Relaxed structures: P21/c Pt5Se4(001) on P4132 Mo3Al2C(110)

2 cells of Pt5Se4(001) on 1 of Mo3Al2C(110), with [100] along [001]; the film is strained by +4.4% and +3.7% in the plane and −4.2% along its normal. The learned potential PET-MAD placed the film on the substrate, for up to three pairs of terminations. DFT then relaxed up to 6 Å on each side of the interface, with the rest of the substrate held and the rest of the film rigid, and the same atoms of each slab alone.

The interface (24 Al, 12 C, 36 Mo, 30 Pt and 24 Se atoms), relaxed in r2SCAN+rVV10:
126
Lattice="6.8465 0 0 0 9.6824 0 0 0 43.2" pbc="T T F"
C 5.99 1.207 7.235
Al 1.242 4.086 7.213
Al 3.891 8.02 7.214
Mo 5.524 3.245 7.815
Mo 6.459 8.863 7.819
Mo 5.994 6.051 8.069
C 4.216 4.787 8.272
C 0.919 7.316 8.272
Mo 4.398 0.744 8.454
Mo 0.73 1.681 8.457
Mo 2.568 6.05 8.719
Mo 3.127 3.223 9.248
Mo 2.013 8.874 9.243
C 2.564 1.211 9.441
Al 0.488 4.198 9.616
Al 4.652 7.91 9.616
Al 5.604 2.427 10.311
Al 6.377 9.681 10.313
Mo 4.811 5.228 10.403
Mo 0.325 6.886 10.402
Mo 3.74 0.426 11.159
Mo 1.392 2.001 11.158
Al 2.192 4.852 11.342
Al 2.947 7.252 11.343
Al 3.871 3.083 12.01
C 5.992 6.051 11.985
Al 1.267 9.024 12.01
Mo 6.515 4.001 12.363
Mo 5.467 8.102 12.363
Mo 5.991 1.21 12.734
C 4.279 0 13.203
C 0.856 2.421 13.203
Mo 4.279 5.582 13.203
Mo 0.856 6.521 13.203
Mo 2.567 1.21 13.673
Mo 2.043 4.001 14.043
Mo 3.091 8.102 14.043
Al 4.678 3.067 14.413
C 2.567 6.051 14.413
Al 0.457 9.036 14.413
Al 6.389 4.841 15.06
Al 5.592 7.262 15.06
Mo 4.803 0.37 15.253
Mo 0.332 2.05 15.253
Mo 3.748 5.225 16.011
Mo 1.391 6.88 15.995
Al 2.961 2.43 16.188
Al 2.176 9.68 16.188
C 5.994 1.204 16.813
Al 1.227 4.183 16.86
Al 3.905 7.923 16.866
Mo 5.469 3.247 17.241
Mo 6.49 8.84 17.261
Mo 6.004 6.047 17.476
C 4.32 4.887 18.048
C 0.854 7.238 18.018
Mo 4.327 0.722 18.095
Mo 0.823 1.705 18.07
Mo 2.556 6.044 18.519
Mo 3.088 3.324 18.781
Mo 2.05 8.817 18.784
C 2.555 1.236 19.17
Al 0.601 4.178 19.388
Al 4.528 7.897 19.402
Al 5.588 2.42 19.928
Mo 0.115 6.963 19.904
Al 6.459 9.663 19.941
Mo 5.008 5.149 19.965
Mo 3.722 0.532 20.749
Mo 1.484 1.845 20.838
Al 2.659 4.267 21.327
Al 2.276 7.952 21.329
Se 4.177 6.449 21.94
Pt 6.126 3.61 22.027
Se 0.662 5.673 21.99
Pt 5.702 8.509 22
Se 4.147 2.077 22.597
Se 0.753 0.281 22.661
Pt 2.305 3.333 23.617
Pt 2.158 8.359 23.847
Pt 4.683 5.08 23.865
Pt 4.563 0.188 24.043
Pt 6.777 6.848 23.982
Pt 6.781 1.939 24.125
Se 3.121 6.492 25.226
Se 3.079 1.608 25.539
Se 5.921 3.74 25.479
Se 5.888 8.469 25.535
Pt 1.175 5.061 25.595
Pt 1.066 0.239 25.864
Pt 4.439 2.627 27.375
Pt 4.439 7.468 27.375
Se 2.415 4.058 27.672
Se 2.415 8.899 27.672
Se 6.471 1.228 27.756
Se 6.471 6.069 27.756
Pt 3.298 1.025 29.18
Pt 0.967 2.701 29.216
Pt 5.559 4.281 29.198
Pt 3.298 5.866 29.18
Pt 0.967 7.542 29.216
Pt 5.559 9.122 29.198
Se 4.646 2.5 30.639
Se 4.646 7.341 30.639
Se 1.856 4.511 30.727
Se 1.856 9.352 30.727
Pt 6.674 1.099 31.024
Pt 6.674 5.941 31.024
Pt 3.247 3.523 32.623
Pt 3.247 8.364 32.623
Se 5.307 0.063 32.945
Se 1.248 2.074 32.938
Se 5.307 4.904 32.945
Se 1.248 6.915 32.938
Pt 4.349 1.914 34.386
Pt 6.662 3.387 34.423
Pt 4.349 6.755 34.386
Pt 6.662 8.228 34.423
Pt 2.125 0.292 34.457
Pt 2.125 5.134 34.457
Se 3.487 3.659 35.919
Se 3.487 8.501 35.919
Pt 5.505 0.223 36.011
Se 0.64 1.641 36.041
Pt 5.505 5.064 36.011
Se 0.64 6.482 36.041

The strained slab of P21/c Pt5Se4(001) alone (30 Pt and 24 Se atoms), relaxed in r2SCAN+rVV10:
54
Lattice="6.8465 0 0 0 9.6824 0 0 0 26.88" pbc="T T F"
Se 3.704 2.085 6.596
Pt 5.656 3.527 6.6
Se 3.704 6.926 6.596
Pt 5.656 8.368 6.6
Se 0.806 0.094 6.726
Se 0.806 4.935 6.726
Pt 4.506 0.327 8.218
Pt 2.204 3.462 8.173
Pt 4.506 5.168 8.218
Pt 2.204 8.303 8.173
Pt 6.793 1.839 8.264
Pt 6.793 6.68 8.264
Se 3.079 1.674 9.674
Se 5.886 3.663 9.704
Se 3.079 6.515 9.674
Se 5.886 8.504 9.704
Pt 1.084 0.214 10.01
Pt 1.084 5.055 10.01
Pt 4.498 2.642 11.619
Pt 4.498 7.483 11.619
Se 2.475 4.074 11.916
Se 2.475 8.915 11.916
Se 6.53 1.243 12
Se 6.53 6.085 12
Pt 3.357 1.041 13.424
Pt 5.618 4.296 13.442
Pt 3.357 5.882 13.424
Pt 5.618 9.138 13.442
Pt 1.026 2.716 13.46
Pt 1.026 7.558 13.46
Se 4.706 2.515 14.882
Se 4.706 7.356 14.882
Se 1.915 4.527 14.971
Se 1.915 9.368 14.971
Pt 6.733 1.115 15.267
Pt 6.733 5.956 15.267
Pt 3.307 3.538 16.866
Pt 3.307 8.379 16.866
Se 5.366 0.078 17.189
Se 1.307 2.089 17.181
Se 5.366 4.919 17.189
Se 1.307 6.93 17.181
Pt 4.409 1.929 18.63
Pt 4.409 6.771 18.63
Pt 2.184 0.308 18.701
Pt 6.721 3.402 18.667
Pt 2.184 5.149 18.701
Pt 6.721 8.243 18.667
Se 3.547 3.675 20.162
Se 3.547 8.516 20.162
Pt 5.565 0.239 20.255
Se 0.699 1.656 20.285
Pt 5.565 5.08 20.255
Se 0.699 6.497 20.285

The interface (24 Al, 12 C, 36 Mo, 30 Pt and 24 Se atoms), relaxed in r2SCAN+rVV10:
126
Lattice="6.8465 0 0 0 9.6824 0 0 0 43.2" pbc="T T F"
Al 2.994 2.52 7.164
Al 2.128 9.587 7.157
Mo 3.496 5.152 7.267
Mo 1.631 6.952 7.265
Al 1.03 4.254 7.607
Al 4.095 7.85 7.615
C 5.988 1.204 8.201
Mo 5.462 3.198 8.437
Mo 6.521 8.898 8.439
Mo 5.983 6.046 8.595
Mo 4.113 0.723 8.856
Mo 1.008 1.7 8.867
C 4.271 4.857 9.087
C 0.863 7.227 9.084
Mo 2.574 6.052 9.618
Mo 3.139 3.249 9.942
Mo 1.997 8.846 9.937
C 2.566 1.209 10.234
Al 0.513 4.152 10.218
Al 4.627 7.955 10.218
Al 5.602 2.434 10.95
Al 6.38 9.674 10.95
Mo 4.812 5.243 11.106
Mo 0.321 6.868 11.1
Mo 3.771 0.411 11.801
Mo 1.364 2.012 11.801
Al 2.157 4.836 12.054
Al 2.98 7.268 12.055
Al 3.881 3.067 12.667
C 5.991 6.051 12.667
Al 1.254 9.036 12.667
Mo 6.515 4.001 13.038
Mo 5.467 8.102 13.038
Mo 5.991 1.21 13.408
C 4.279 0 13.877
C 0.856 2.421 13.877
Mo 4.279 5.582 13.877
Mo 0.856 6.521 13.877
Mo 2.567 1.21 14.347
Mo 2.043 4.001 14.717
Mo 3.091 8.102 14.717
Al 4.678 3.067 15.088
C 2.567 6.051 15.088
Al 0.457 9.036 15.088
Al 6.402 4.833 15.739
Al 5.608 7.268 15.747
Mo 4.784 0.4 15.944
Mo 0.361 1.995 15.939
Mo 3.778 5.275 16.617
Mo 1.379 6.799 16.683
Al 2.944 2.412 16.81
Al 2.18 9.659 16.868
C 5.995 1.196 17.481
Al 3.932 7.917 17.55
Al 1.202 4.143 17.57
Mo 5.377 3.235 17.771
Mo 6.616 8.849 17.84
Mo 6.013 6.055 18.273
C 4.27 4.837 18.596
C 0.894 7.279 18.746
Mo 4.401 0.695 18.78
Mo 0.713 1.688 18.839
Mo 2.61 6.024 19.163
Mo 3.101 3.181 19.375
C 2.577 1.208 19.619
Mo 2.087 8.859 19.589
Al 4.681 7.947 20.023
Al 0.614 4.248 20.132
Al 5.534 2.511 20.464
Mo 4.817 5.093 20.559
Al 6.501 9.678 20.618
Mo 0.315 6.978 20.723
Pt 3.06 6.987 21.633
Pt 3.669 2.702 22.159
Se 1.675 9.013 22.213
Se 1.594 3.973 22.44
Se 5.611 1.174 22.701
Se 5.382 6.241 22.695
Pt 2.335 5.837 23.931
Pt 2.45 1.118 23.969
Pt 0.071 7.625 23.966
Pt 0.117 2.748 24.051
Pt 4.656 4.331 24.075
Pt 4.6 9.136 24.07
Se 3.64 7.345 25.439
Se 3.745 2.541 25.472
Se 0.916 4.563 25.53
Se 0.97 9.392 25.454
Pt 5.792 1.107 25.834
Pt 5.735 5.992 25.84
Pt 2.311 3.561 27.411
Pt 2.311 8.403 27.411
Se 0.287 2.13 27.708
Se 0.287 6.971 27.708
Se 4.342 0.119 27.791
Se 4.342 4.96 27.791
Pt 1.169 0.322 29.216
Pt 3.43 1.907 29.234
Pt 1.169 5.163 29.216
Pt 3.43 6.748 29.234
Pt 5.685 3.487 29.251
Pt 5.685 8.328 29.251
Se 2.518 3.689 30.674
Se 2.518 8.53 30.674
Se 6.574 1.677 30.762
Se 6.574 6.518 30.762
Pt 4.545 0.247 31.059
Pt 4.545 5.089 31.059
Pt 1.119 2.666 32.658
Pt 1.119 7.507 32.658
Se 3.179 1.284 32.98
Se 5.966 4.115 32.973
Se 3.179 6.125 32.98
Se 5.966 8.956 32.973
Pt 2.221 4.274 34.422
Pt 2.221 9.115 34.422
Pt 6.843 1.055 34.493
Pt 4.533 2.801 34.459
Pt 6.843 5.896 34.493
Pt 4.533 7.643 34.459
Pt 3.377 1.124 36.046
Se 1.359 2.529 35.954
Pt 3.377 5.965 36.046
Se 1.359 7.37 35.954
Se 5.358 4.547 36.077
Se 5.358 9.389 36.077

The interface (24 Al, 12 C, 36 Mo, 30 Pt and 24 Se atoms), relaxed in r2SCAN+rVV10:
126
Lattice="6.8465 0 0 0 9.6824 0 0 0 43.2" pbc="T T F"
Al 6.145 4.744 7.128
Al 5.853 7.409 7.126
Mo 4.864 0.358 7.49
Mo 0.249 2.083 7.482
Al 3.029 2.424 8.072
Al 2.086 9.668 8.072
Mo 3.639 5.157 8.244
Mo 1.493 6.935 8.242
Al 1.228 4.218 8.774
Al 3.908 7.885 8.768
C 6.001 1.196 8.923
Mo 5.482 3.271 9.336
Mo 6.506 8.816 9.366
Mo 5.982 6.049 9.679
Mo 4.253 0.754 10.076
Mo 0.875 1.663 10.092
C 4.273 4.843 10.141
C 0.869 7.24 10.139
Mo 2.575 6.049 10.627
Mo 3.098 3.241 10.948
Mo 2.041 8.855 10.943
C 2.567 1.209 11.304
Al 0.487 4.178 11.285
Al 4.65 7.926 11.284
Al 5.602 2.423 11.965
Al 6.379 9.681 11.969
Mo 4.798 5.234 12.162
Mo 0.334 6.875 12.157
Mo 3.755 0.37 12.885
Mo 1.38 2.05 12.885
Al 2.169 4.841 13.078
Al 2.966 7.262 13.078
Al 3.881 3.067 13.725
C 5.991 6.051 13.725
Al 1.254 9.036 13.725
Mo 6.515 4.001 14.095
Mo 5.467 8.102 14.095
Mo 5.991 1.21 14.466
C 4.279 0 14.935
C 0.856 2.421 14.935
Mo 4.279 5.582 14.935
Mo 0.856 6.521 14.935
Mo 2.567 1.21 15.405
Mo 2.049 3.999 15.756
Mo 3.102 8.084 15.753
C 2.538 6.048 16.119
Al 0.482 9.043 16.146
Al 4.645 3.085 16.157
Al 5.637 7.248 16.781
Al 6.399 4.827 16.857
Mo 4.812 0.44 16.994
Mo 0.314 2.107 16.975
Mo 3.754 5.294 17.663
Mo 1.419 6.882 17.751
Al 2.185 0.049 17.92
Al 2.854 2.497 17.981
Al 3.945 7.964 18.505
C 6.064 1.15 18.573
Mo 5.325 3.165 18.845
Al 1.083 4.26 18.847
Mo 6.623 8.796 18.882
Mo 5.87 6.128 19.381
Mo 4.332 0.73 19.739
C 4.301 4.717 19.685
C 0.856 7.161 19.765
C 2.436 1.178 19.858
Mo 0.616 1.818 19.96
Mo 2.808 6.105 20.044
Mo 2.047 8.712 20.458
Mo 2.939 3.331 20.592
Al 4.711 8.038 20.909
Al 6.459 4.286 21.215
Pt 5.315 2.191 21.683
Pt 5.672 6.352 22.278
Se 3.651 0.024 22.433
Se 1.214 2.704 22.474
Se 3.565 5.014 22.513
Se 0.844 7.779 22.629
Pt 0.012 4.526 23.908
Pt 4.462 3.176 23.996
Pt 2.142 6.245 24.104
Pt 4.518 7.926 24.076
Pt 6.763 9.482 24.086
Pt 2.186 1.317 24.176
Se 5.759 1.611 25.405
Se 5.854 6.33 25.409
Se 2.976 4.404 25.599
Se 3.031 9.203 25.611
Pt 0.955 2.953 25.883
Pt 0.989 7.805 25.887
Pt 4.372 0.55 27.468
Pt 4.372 5.391 27.468
Se 2.348 1.982 27.765
Se 6.404 3.992 27.848
Se 2.348 6.823 27.765
Se 6.404 8.834 27.848
Pt 0.9 0.624 29.308
Pt 5.492 2.204 29.291
Pt 3.231 3.79 29.273
Pt 0.9 5.466 29.308
Pt 5.492 7.046 29.291
Pt 3.231 8.631 29.273
Se 4.579 0.423 30.731
Se 4.579 5.264 30.731
Se 1.789 2.435 30.819
Se 1.789 7.276 30.819
Pt 6.607 3.864 31.116
Pt 6.607 8.705 31.116
Pt 3.18 1.446 32.715
Pt 3.18 6.287 32.715
Se 5.24 2.827 33.037
Se 1.181 4.838 33.03
Se 5.24 7.669 33.037
Se 1.181 9.679 33.03
Pt 6.594 1.31 34.516
Pt 2.057 3.057 34.55
Pt 4.282 4.679 34.479
Pt 6.594 6.151 34.516
Pt 2.057 7.898 34.55
Pt 4.282 9.52 34.479
Se 3.42 1.583 36.011
Se 3.42 6.424 36.011
Pt 5.438 2.988 36.103
Se 0.573 4.405 36.133
Pt 5.438 7.829 36.103
Se 0.573 9.247 36.133
